Relaxed structures: Cmc21 Si2N2O(100) on Cmc21 Mg2PN3(100)

1 cell of Si2N2O(100) on 1 of Mg2PN3(100), with [001] along [001]; the film is strained by +2.7% and −3.4% in the plane and −0.1% along its normal. The learned potential PET-MAD placed the film on the substrate, for up to three pairs of terminations. DFT then relaxed up to 6 Å on each side of the interface, with the rest of the substrate held and the rest of the film rigid, and the same atoms of each slab alone.

The interface (16 Mg, 44 N, 10 O, 8 P and 20 Si atoms), relaxed in r2SCAN+rVV10:
98
Lattice="4.6866 0 0 0 5.6369 0 0 0 56" pbc="T T F"
Mg 2.381 1.897 6.969
Mg 0.037 3.744 6.97
N 4.471 1.73 7.073
N 2.129 3.909 7.074
P 0.104 0.933 8.44
P 2.447 4.706 8.441
N 1.771 0.615 8.464
N 4.113 5.025 8.464
N 4.456 1.713 9.829
N 2.111 3.925 9.829
Mg 2.335 1.876 10.057
Mg 4.677 3.761 10.055
Mg 4.679 0.936 11.731
Mg 2.336 4.701 11.731
N 2.107 1.11 11.953
N 4.45 4.527 11.953
P 2.444 1.905 13.316
N 4.107 2.199 13.316
N 1.763 3.438 13.316
P 0.101 3.732 13.316
N 2.107 1.11 14.679
N 4.45 4.527 14.679
Mg 4.679 0.936 14.902
Mg 2.336 4.701 14.902
Mg 2.336 1.882 16.581
Mg 4.679 3.755 16.581
N 4.45 1.709 16.803
N 2.107 3.928 16.803
N 1.763 0.62 18.166
P 0.101 0.913 18.166
P 2.444 4.724 18.166
N 4.107 5.017 18.166
N 4.45 1.709 19.529
N 2.107 3.928 19.529
Mg 2.333 1.882 19.744
Mg 4.675 3.755 19.753
Mg 2.327 4.693 21.443
Mg 4.671 0.94 21.458
N 2.123 1.116 21.637
N 4.453 4.516 21.662
P 2.436 1.884 23.038
N 1.757 3.428 23.032
N 4.099 2.195 23.054
P 0.093 3.728 23.05
N 2.073 1.059 24.349
N 4.45 4.556 24.394
Mg 2.347 4.7 24.589
Mg 4.678 0.98 24.727
O 4.452 1.27 26.582
Si 0.102 1.594 28.052
Si 2.486 3.278 28.226
N 1.759 1.775 28.528
N 4.133 3.179 28.515
N 1.773 4.606 29.031
N 4.138 0.378 29.142
Si 2.479 0.508 29.442
Si 0.116 4.465 29.444
O 2.152 0.77 31.011
O 4.554 4.079 31.003
Si 2.478 0.451 32.569
Si 0.136 4.409 32.571
N 4.135 0.318 32.934
N 1.793 4.544 32.936
N 1.792 1.725 33.502
N 4.136 3.134 33.505
Si 0.136 1.589 33.87
Si 2.478 3.269 33.869
O 4.535 1.271 35.435
O 2.188 3.586 35.435
Si 0.136 1.59 37.002
Si 2.478 3.269 37
N 1.793 1.726 37.367
N 4.135 3.136 37.365
N 4.136 0.316 37.936
N 1.792 4.543 37.933
Si 2.478 0.451 38.3
Si 0.136 4.408 38.301
O 2.188 0.768 39.866
O 4.535 4.089 39.867
Si 2.478 0.451 41.431
Si 0.136 4.409 41.433
N 4.135 0.318 41.796
N 1.793 4.544 41.798
N 1.792 1.725 42.364
N 4.136 3.134 42.367
Si 0.136 1.589 42.732
Si 2.478 3.269 42.731
O 4.513 1.299 44.301
O 2.206 3.587 44.295
Si 0.142 1.576 45.874
Si 2.44 3.219 45.863
N 1.789 1.691 46.201
N 4.099 3.114 46.27
N 1.783 4.537 46.74
N 4.076 0.324 46.78
Si 0.153 4.504 46.793
Si 2.417 0.494 47.371
O 2.088 0.68 48.841

The strained slab of Cmc21 Si2N2O(100) alone (20 N, 10 O and 20 Si atoms), relaxed in r2SCAN+rVV10:
50
Lattice="4.6866 0 0 0 5.6369 0 0 0 35.84" pbc="T T F"
O 4.408 1.283 6.755
Si 0.064 1.544 8.207
N 1.72 1.733 8.802
Si 2.49 3.187 8.758
N 4.119 3.151 8.81
N 1.744 4.576 9.285
N 4.121 0.361 9.401
Si 2.47 0.474 9.698
Si 0.087 4.461 9.707
O 2.139 0.741 11.27
O 4.542 4.069 11.272
Si 2.464 0.444 12.835
Si 0.123 4.402 12.837
N 4.122 0.31 13.2
N 1.779 4.537 13.202
N 1.779 1.718 13.768
N 4.123 3.127 13.771
Si 0.123 1.582 14.136
Si 2.465 3.262 14.135
O 4.521 1.264 15.702
O 2.175 3.579 15.701
Si 0.123 1.583 17.268
Si 2.464 3.262 17.266
N 1.779 1.718 17.633
N 4.122 3.129 17.631
N 4.123 0.308 18.202
N 1.779 4.536 18.199
Si 2.465 0.444 18.566
Si 0.123 4.401 18.567
O 2.175 0.76 20.132
O 4.521 4.082 20.133
Si 2.464 0.444 21.697
Si 0.123 4.402 21.699
N 4.122 0.31 22.062
N 1.779 4.537 22.065
N 1.779 1.718 22.631
N 4.123 3.127 22.634
Si 0.123 1.582 22.998
Si 2.465 3.262 22.997
O 4.5 1.292 24.567
O 2.193 3.579 24.561
Si 0.129 1.569 26.14
Si 2.427 3.212 26.129
N 1.776 1.684 26.468
N 4.086 3.107 26.536
N 4.062 0.317 27.046
N 1.77 4.529 27.006
Si 0.14 4.497 27.059
Si 2.403 0.487 27.637
O 2.075 0.673 29.107
